Relaxed structures: Pm-3m KHgF3(100) on P63mc MgTe(10-10)

5 cells of KHgF3(100) on 3 of MgTe(10-10), with [010] along [1-210]; the film is strained by +1.0% and −1.1% in the plane and +0.3% along its normal. The learned potential PET-MAD placed the film on the substrate, for up to three pairs of terminations. DFT then relaxed up to 6 Å on each side of the interface, with the rest of the substrate held and the rest of the film rigid, and the same atoms of each slab alone.

The interface (75 F, 25 Hg, 25 K, 30 Mg and 30 Te atoms), relaxed in r2SCAN+rVV10:
185
Lattice="4.5544 0 0 0 22.3084 0 0 0 53.76" pbc="T T F"
Te 4.552 4.424 7.209
Te 4.552 11.861 7.209
Te 4.552 19.297 7.209
Mg 0.001 6.939 8.068
Mg 0.001 14.375 8.068
Mg 0.001 21.811 8.068
Mg 2.276 3.749 8.631
Mg 2.276 11.185 8.631
Mg 2.276 18.621 8.631
Te 2.28 0.881 8.766
Te 2.28 8.317 8.766
Te 2.28 15.753 8.766
Te 2.277 4.636 11.336
Te 2.277 12.072 11.336
Te 2.277 19.508 11.336
Mg 2.276 7.42 11.427
Mg 2.276 14.856 11.427
Mg 2.276 22.292 11.427
Te 0 0.947 12.681
Mg 0 3.738 12.681
Te 0 8.383 12.681
Mg 0 11.174 12.681
Te 0 15.819 12.681
Mg 0 18.61 12.681
Mg 0 0.02 15.31
Te 0 4.665 15.31
Mg 0 7.456 15.31
Te 0 12.101 15.31
Mg 0 14.892 15.31
Te 0 19.537 15.31
Te 2.277 0.947 16.625
Mg 2.277 3.738 16.625
Te 2.277 8.383 16.625
Mg 2.277 11.174 16.625
Te 2.277 15.819 16.625
Mg 2.277 18.61 16.625
Mg 2.277 0.02 19.255
Te 2.277 4.665 19.255
Mg 2.277 7.456 19.255
Te 2.277 12.101 19.255
Mg 2.277 14.892 19.255
Te 2.277 19.537 19.255
Te 0.006 0.97 20.55
Te 4.551 15.852 20.545
Te 0.011 8.441 20.571
Mg 0.024 11.239 20.65
Mg 4.535 18.667 20.612
Mg 0.005 3.797 20.656
Mg 3.994 14.5 22.91
Te 4.358 4.859 23.202
Mg 4.53 7.556 23.185
Mg 4.427 22.239 23.152
Te 4.014 11.837 23.27
Te 4.188 19.501 23.259
Te 2.152 1.279 24
Te 1.729 15.743 24.042
Mg 1.896 18.502 24.704
Te 2.268 8.339 24.774
Mg 0.405 4.092 25.809
Mg 0.406 12.492 25.806
F 3.272 17.868 25.981
F 2.331 4.155 26.066
F 2.313 12.549 26.08
F 1.276 19.595 26.184
Hg 2.473 15.116 26.473
Hg 2.473 1.479 26.567
Hg 2.532 6.497 26.682
Hg 2.551 10.143 26.731
Hg 3.603 19.877 26.792
F 0.082 2.589 26.894
F 0.049 14.014 26.882
F 0.166 5.583 26.964
F 0.195 11.029 26.981
F 3.303 21.694 27.823
F 2.91 8.361 28.213
F 2.568 15.293 28.624
F 2.3 1.819 28.702
F 2.486 5.59 28.743
F 2.547 11.149 28.743
F 2.92 18.853 28.758
K 0.449 3.905 29.14
K 0.389 12.632 29.158
K 0.559 17.197 29.162
K 0.886 21.852 29.179
K 0.599 8.189 29.279
F 0.522 1.588 30.98
Hg 2.799 1.588 30.98
F 2.799 3.819 30.98
F 0.522 6.05 30.98
Hg 2.799 6.05 30.98
F 2.799 8.28 30.98
F 0.522 10.511 30.98
Hg 2.799 10.511 30.98
F 2.799 12.742 30.98
F 0.522 14.973 30.98
Hg 2.799 14.973 30.98
F 2.799 17.204 30.98
F 0.522 19.435 30.98
Hg 2.799 19.435 30.98
F 2.799 21.666 30.98
F 2.799 1.588 33.241
K 0.522 3.819 33.241
F 2.799 6.05 33.241
K 0.522 8.28 33.241
F 2.799 10.511 33.241
K 0.522 12.742 33.241
F 2.799 14.973 33.241
K 0.522 17.204 33.241
F 2.799 19.435 33.241
K 0.522 21.666 33.241
F 0.522 1.588 35.502
Hg 2.799 1.588 35.502
F 2.799 3.819 35.502
F 0.522 6.05 35.502
Hg 2.799 6.05 35.502
F 2.799 8.28 35.502
F 0.522 10.511 35.502
Hg 2.799 10.511 35.502
F 2.799 12.742 35.502
F 0.522 14.973 35.502
Hg 2.799 14.973 35.502
F 2.799 17.204 35.502
F 0.522 19.435 35.502
Hg 2.799 19.435 35.502
F 2.799 21.666 35.502
F 2.799 1.588 37.763
K 0.522 3.819 37.763
F 2.799 6.05 37.763
K 0.522 8.28 37.763
F 2.799 10.511 37.763
K 0.522 12.742 37.763
F 2.799 14.973 37.763
K 0.522 17.204 37.763
F 2.799 19.435 37.763
K 0.522 21.666 37.763
F 0.522 1.588 40.025
Hg 2.799 1.588 40.025
F 2.799 3.819 40.025
F 0.522 6.05 40.025
Hg 2.799 6.05 40.025
F 2.799 8.28 40.025
F 0.522 10.511 40.025
Hg 2.799 10.511 40.025
F 2.799 12.742 40.025
F 0.522 14.973 40.025
Hg 2.799 14.973 40.025
F 2.799 17.204 40.025
F 0.522 19.435 40.025
Hg 2.799 19.435 40.025
F 2.799 21.666 40.025
K 0.234 3.82 42.095
K 0.234 8.282 42.095
K 0.234 12.744 42.095
K 0.234 17.206 42.095
K 0.234 21.667 42.095
F 3.279 1.567 42.252
F 3.279 6.029 42.252
F 3.279 10.491 42.252
F 3.279 14.952 42.252
F 3.279 19.414 42.252
F 2.262 3.746 43.884
F 2.262 8.208 43.884
F 2.262 12.669 43.884
F 2.262 17.131 43.884
F 2.262 21.593 43.884
Hg 2.602 1.484 44.424
Hg 2.602 5.946 44.424
Hg 2.602 10.408 44.424
Hg 2.602 14.87 44.424
Hg 2.602 19.331 44.424
F 0.327 1.25 44.728
F 0.327 5.712 44.728
F 0.327 10.173 44.728
F 0.327 14.635 44.728
F 0.327 19.097 44.728
K 0.404 3.503 46.143
K 0.404 7.965 46.143
K 0.404 12.427 46.143
K 0.404 16.889 46.143
K 0.404 21.35 46.143
F 2.673 2.294 46.494
F 2.673 6.755 46.494
F 2.673 11.217 46.494
F 2.673 15.679 46.494
F 2.673 20.141 46.494

The strained slab of Pm-3m KHgF3(100) alone (75 F, 25 Hg and 25 K atoms), relaxed in r2SCAN+rVV10:
125
Lattice="4.5544 0 0 0 22.3084 0 0 0 33.6" pbc="T T F"
F 2.798 3.408 6.592
F 2.794 12.32 6.63
Hg 2.797 5.562 7.019
F 2.799 16.768 6.955
Hg 2.798 19.001 7.032
Hg 2.793 14.473 7.066
F 2.792 21.288 7.107
Hg 2.796 1.233 7.236
F 2.795 7.876 7.216
Hg 2.795 10.139 7.248
F 0.52 5.59 7.301
F 0.521 18.95 7.252
F 0.516 14.471 7.423
F 0.518 1.046 7.548
F 0.517 9.958 7.542
K 0.521 7.657 9.049
K 0.511 16.698 9.109
K 0.525 21.055 9.09
F 2.792 15.075 9.247
F 2.805 19.44 9.244
F 2.794 2.173 9.277
F 2.8 5.891 9.255
F 2.794 11.098 9.284
K 0.517 3.604 9.479
K 0.517 12.511 9.478
F 0.519 1.565 11.507
Hg 2.796 1.565 11.507
F 2.796 3.796 11.507
F 0.519 6.027 11.507
Hg 2.796 6.027 11.507
F 2.796 8.257 11.507
F 0.519 10.488 11.507
Hg 2.796 10.488 11.507
F 2.796 12.719 11.507
F 0.519 14.95 11.507
Hg 2.796 14.95 11.507
F 2.796 17.181 11.507
F 0.519 19.412 11.507
Hg 2.796 19.412 11.507
F 2.796 21.642 11.507
F 2.796 1.565 13.768
K 0.519 3.796 13.768
F 2.796 6.027 13.768
K 0.519 8.257 13.768
F 2.796 10.488 13.768
K 0.519 12.719 13.768
F 2.796 14.95 13.768
K 0.519 17.181 13.768
F 2.796 19.412 13.768
K 0.519 21.642 13.768
F 0.519 1.565 16.029
Hg 2.796 1.565 16.029
F 2.796 3.796 16.029
F 0.519 6.027 16.029
Hg 2.796 6.027 16.029
F 2.796 8.257 16.029
F 0.519 10.488 16.029
Hg 2.796 10.488 16.029
F 2.796 12.719 16.029
F 0.519 14.95 16.029
Hg 2.796 14.95 16.029
F 2.796 17.181 16.029
F 0.519 19.412 16.029
Hg 2.796 19.412 16.029
F 2.796 21.642 16.029
F 2.796 1.565 18.291
K 0.519 3.796 18.291
F 2.796 6.027 18.291
K 0.519 8.257 18.291
F 2.796 10.488 18.291
K 0.519 12.719 18.291
F 2.796 14.95 18.291
K 0.519 17.181 18.291
F 2.796 19.412 18.291
K 0.519 21.642 18.291
F 0.519 1.565 20.552
Hg 2.796 1.565 20.552
F 2.796 3.796 20.552
F 0.519 6.027 20.552
Hg 2.796 6.027 20.552
F 2.796 8.257 20.552
F 0.519 10.488 20.552
Hg 2.796 10.488 20.552
F 2.796 12.719 20.552
F 0.519 14.95 20.552
Hg 2.796 14.95 20.552
F 2.796 17.181 20.552
F 0.519 19.412 20.552
Hg 2.796 19.412 20.552
F 2.796 21.642 20.552
K 0.231 3.797 22.622
K 0.231 8.259 22.622
K 0.231 12.721 22.622
K 0.231 17.182 22.622
K 0.231 21.644 22.622
F 3.276 1.544 22.779
F 3.276 6.006 22.779
F 3.276 10.467 22.779
F 3.276 14.929 22.779
F 3.276 19.391 22.779
F 2.259 3.723 24.411
F 2.259 8.184 24.411
F 2.259 12.646 24.411
F 2.259 17.108 24.411
F 2.259 21.57 24.411
Hg 2.599 1.461 24.951
Hg 2.599 5.923 24.951
Hg 2.599 10.385 24.951
Hg 2.599 14.846 24.951
Hg 2.599 19.308 24.951
F 0.324 1.227 25.255
F 0.324 5.689 25.255
F 0.324 10.15 25.255
F 0.324 14.612 25.255
F 0.324 19.074 25.255
K 0.401 3.48 26.67
K 0.401 7.942 26.67
K 0.401 12.404 26.67
K 0.401 16.865 26.67
K 0.401 21.327 26.67
F 2.67 2.271 27.021
F 2.67 6.732 27.021
F 2.67 11.194 27.021
F 2.67 15.656 27.021
F 2.67 20.117 27.021

The interface (75 F, 25 Hg, 25 K, 30 Mg and 30 Te atoms), relaxed in r2SCAN+rVV10:
185
Lattice="4.5544 0 0 0 22.3084 0 0 0 53.76" pbc="T T F"
Te 4.552 4.424 7.046
Te 4.552 11.861 7.046
Te 4.552 19.297 7.046
Mg 0.001 6.939 7.905
Mg 0.001 14.375 7.905
Mg 0.001 21.811 7.905
Mg 2.276 3.749 8.469
Mg 2.276 11.185 8.469
Mg 2.276 18.621 8.469
Te 2.28 0.881 8.603
Te 2.28 8.317 8.603
Te 2.28 15.753 8.603
Te 2.277 4.636 11.173
Te 2.277 12.072 11.173
Te 2.277 19.508 11.173
Mg 2.276 7.42 11.264
Mg 2.276 14.856 11.264
Mg 2.276 22.292 11.264
Te 0 0.947 12.518
Mg 0 3.738 12.518
Te 0 8.383 12.518
Mg 0 11.174 12.518
Te 0 15.819 12.518
Mg 0 18.61 12.518
Mg 0 0.02 15.147
Te 0 4.665 15.147
Mg 0 7.456 15.147
Te 0 12.101 15.147
Mg 0 14.892 15.147
Te 0 19.537 15.147
Te 2.277 0.947 16.462
Mg 2.277 3.738 16.462
Te 2.277 8.383 16.462
Mg 2.277 11.174 16.462
Te 2.277 15.819 16.462
Mg 2.277 18.61 16.462
Mg 2.277 0.02 19.092
Te 2.277 4.665 19.092
Mg 2.277 7.456 19.092
Te 2.277 12.101 19.092
Mg 2.277 14.892 19.092
Te 2.277 19.537 19.092
Te 0.005 8.438 20.338
Te 4.545 0.943 20.411
Mg 0.004 3.716 20.404
Te 4.55 15.827 20.384
Mg 4.553 18.637 20.435
Mg 0.008 11.236 20.498
Mg 0.1 7.372 22.882
Mg 4.499 14.938 23.025
Te 4.512 19.713 23.018
Mg 4.444 0.274 23.131
Te 0.101 4.59 23.056
Te 0.129 12.075 23.228
Mg 2.239 18.672 24.244
Te 2.382 8.134 24.255
Te 2.215 15.907 24.268
Mg 2.387 3.75 24.42
Mg 2.434 10.875 24.422
Te 2.157 0.963 24.611
F 2.26 19.292 26.019
F 2.467 4.332 26.216
F 2.492 11.012 26.322
K 0.002 20.726 26.544
K 0.173 7.937 26.833
K 0.282 12.459 26.904
F 2.64 13.826 26.88
K 4.443 16.227 26.976
K 0.227 3.198 27.214
F 4.054 0.72 27.363
F 2.462 7.852 28.157
F 4.446 18.557 28.197
F 0.273 5.748 28.257
F 0.214 10.154 28.339
F 2.139 16.626 28.258
Hg 2.53 5.607 28.481
Hg 2.2 18.84 28.474
Hg 2.461 1.025 28.6
Hg 2.492 10.125 28.632
F 1.738 20.977 28.595
Hg 2.45 14.348 28.925
F 2.839 3.515 29.027
F 0.186 14.052 29.104
F 0.708 1.603 29.526
F 2.434 12.072 29.752
F 2.702 5.939 30.782
F 2.584 9.396 30.8
F 2.22 18.724 30.776
F 2.913 0.593 30.87
F 2.521 15.237 30.878
K 0.545 21.411 30.997
K 4.509 3.347 31.137
K 0.257 7.743 31.14
K 0.171 12.236 31.117
K 0.252 16.851 31.104
F 0.238 1.107 33.027
Hg 2.515 1.107 33.027
F 2.515 3.338 33.027
F 0.238 5.569 33.027
Hg 2.515 5.569 33.027
F 2.515 7.8 33.027
F 0.238 10.03 33.027
Hg 2.515 10.03 33.027
F 2.515 12.261 33.027
F 0.238 14.492 33.027
Hg 2.515 14.492 33.027
F 2.515 16.723 33.027
F 0.238 18.954 33.027
Hg 2.515 18.954 33.027
F 2.515 21.185 33.027
F 2.515 1.107 35.289
K 0.238 3.338 35.289
F 2.515 5.569 35.289
K 0.238 7.8 35.289
F 2.515 10.03 35.289
K 0.238 12.261 35.289
F 2.515 14.492 35.289
K 0.238 16.723 35.289
F 2.515 18.954 35.289
K 0.238 21.185 35.289
F 0.238 1.107 37.55
Hg 2.515 1.107 37.55
F 2.515 3.338 37.55
F 0.238 5.569 37.55
Hg 2.515 5.569 37.55
F 2.515 7.8 37.55
F 0.238 10.03 37.55
Hg 2.515 10.03 37.55
F 2.515 12.261 37.55
F 0.238 14.492 37.55
Hg 2.515 14.492 37.55
F 2.515 16.723 37.55
F 0.238 18.954 37.55
Hg 2.515 18.954 37.55
F 2.515 21.185 37.55
F 2.515 1.107 39.811
K 0.238 3.338 39.811
F 2.515 5.569 39.811
K 0.238 7.8 39.811
F 2.515 10.03 39.811
K 0.238 12.261 39.811
F 2.515 14.492 39.811
K 0.238 16.723 39.811
F 2.515 18.954 39.811
K 0.238 21.185 39.811
F 0.238 1.107 42.072
Hg 2.515 1.107 42.072
F 2.515 3.338 42.072
F 0.238 5.569 42.072
Hg 2.515 5.569 42.072
F 2.515 7.8 42.072
F 0.238 10.03 42.072
Hg 2.515 10.03 42.072
F 2.515 12.261 42.072
F 0.238 14.492 42.072
Hg 2.515 14.492 42.072
F 2.515 16.723 42.072
F 0.238 18.954 42.072
Hg 2.515 18.954 42.072
F 2.515 21.185 42.072
F 2.51 1.101 44.318
F 2.51 5.563 44.318
F 2.51 10.025 44.318
F 2.51 14.486 44.318
F 2.51 18.948 44.318
K 0.231 3.325 44.434
K 0.231 7.786 44.434
K 0.231 12.248 44.434
K 0.231 16.709 44.434
K 0.231 21.171 44.434
F 0.225 1.096 46.391
F 0.225 5.558 46.391
F 0.225 10.02 46.391
F 0.225 14.481 46.391
F 0.225 18.943 46.391
Hg 2.503 1.099 46.596
F 2.501 3.328 46.571
Hg 2.503 5.561 46.596
F 2.501 7.79 46.571
Hg 2.503 10.022 46.596
F 2.501 12.252 46.571
Hg 2.503 14.484 46.596
F 2.501 16.713 46.571
Hg 2.503 18.946 46.596
F 2.501 21.175 46.571

The strained slab of Pm-3m KHgF3(100) alone (75 F, 25 Hg and 25 K atoms), relaxed in r2SCAN+rVV10:
125
Lattice="4.5544 0 0 0 22.3084 0 0 0 33.6" pbc="T T F"
F 1.628 5.796 6.817
F 2.355 10.28 6.814
F 1.957 19.11 6.804
F 2.686 13.543 6.939
F 2.642 0.11 6.952
K 0.418 12.278 7.026
K 0.37 21.212 7.139
K 0.702 8.205 7.165
K 0.345 3.524 7.271
K 0.436 16.965 7.316
F 2.616 3.334 8.394
F 2.726 16.771 8.493
F 3.093 7.911 8.602
F 0.334 1.239 8.804
Hg 2.518 5.652 8.804
F 0.378 14.692 8.771
Hg 2.613 1.033 8.943
Hg 2.657 14.42 8.937
Hg 2.506 19.101 8.91
Hg 2.649 10.229 8.989
F 0.35 10.501 8.993
F 0.198 19.245 9.147
F 0.179 5.276 9.332
F 2.519 21.204 9.934
F 2.683 12.308 10.022
F 2.438 5.881 11.02
F 2.493 15.077 11.049
F 2.588 1.766 11.052
F 2.339 9.449 11.061
F 2.473 18.449 11.056
K 0.301 3.348 11.205
K 0.102 7.639 11.197
K 0.21 16.715 11.211
K 0.397 12.169 11.306
K 0.247 21.002 11.285
F 0.246 1.099 13.26
Hg 2.523 1.099 13.26
F 2.523 3.329 13.26
F 0.246 5.56 13.26
Hg 2.523 5.56 13.26
F 2.523 7.791 13.26
F 0.246 10.022 13.26
Hg 2.523 10.022 13.26
F 2.523 12.253 13.26
F 0.246 14.484 13.26
Hg 2.523 14.484 13.26
F 2.523 16.715 13.26
F 0.246 18.945 13.26
Hg 2.523 18.945 13.26
F 2.523 21.176 13.26
F 2.523 1.099 15.521
K 0.246 3.329 15.521
F 2.523 5.56 15.521
K 0.246 7.791 15.521
F 2.523 10.022 15.521
K 0.246 12.253 15.521
F 2.523 14.484 15.521
K 0.246 16.715 15.521
F 2.523 18.945 15.521
K 0.246 21.176 15.521
F 0.246 1.099 17.783
Hg 2.523 1.099 17.783
F 2.523 3.329 17.783
F 0.246 5.56 17.783
Hg 2.523 5.56 17.783
F 2.523 7.791 17.783
F 0.246 10.022 17.783
Hg 2.523 10.022 17.783
F 2.523 12.253 17.783
F 0.246 14.484 17.783
Hg 2.523 14.484 17.783
F 2.523 16.715 17.783
F 0.246 18.945 17.783
Hg 2.523 18.945 17.783
F 2.523 21.176 17.783
F 2.523 1.099 20.044
K 0.246 3.329 20.044
F 2.523 5.56 20.044
K 0.246 7.791 20.044
F 2.523 10.022 20.044
K 0.246 12.253 20.044
F 2.523 14.484 20.044
K 0.246 16.715 20.044
F 2.523 18.945 20.044
K 0.246 21.176 20.044
F 0.246 1.099 22.305
Hg 2.523 1.099 22.305
F 2.523 3.329 22.305
F 0.246 5.56 22.305
Hg 2.523 5.56 22.305
F 2.523 7.791 22.305
F 0.246 10.022 22.305
Hg 2.523 10.022 22.305
F 2.523 12.253 22.305
F 0.246 14.484 22.305
Hg 2.523 14.484 22.305
F 2.523 16.715 22.305
F 0.246 18.945 22.305
Hg 2.523 18.945 22.305
F 2.523 21.176 22.305
F 2.517 1.093 24.55
F 2.517 5.555 24.55
F 2.517 10.016 24.55
F 2.517 14.478 24.55
F 2.517 18.94 24.55
K 0.239 3.316 24.667
K 0.239 7.778 24.667
K 0.239 12.239 24.667
K 0.239 16.701 24.667
K 0.239 21.163 24.667
F 0.233 1.088 26.624
F 0.233 5.549 26.624
F 0.233 10.011 26.624
F 0.233 14.473 26.624
F 0.233 18.934 26.624
Hg 2.511 1.091 26.829
F 2.509 3.32 26.804
Hg 2.511 5.552 26.829
F 2.509 7.781 26.804
Hg 2.511 10.014 26.829
F 2.509 12.243 26.804
Hg 2.511 14.476 26.829
F 2.509 16.705 26.804
Hg 2.511 18.937 26.829
F 2.509 21.166 26.804
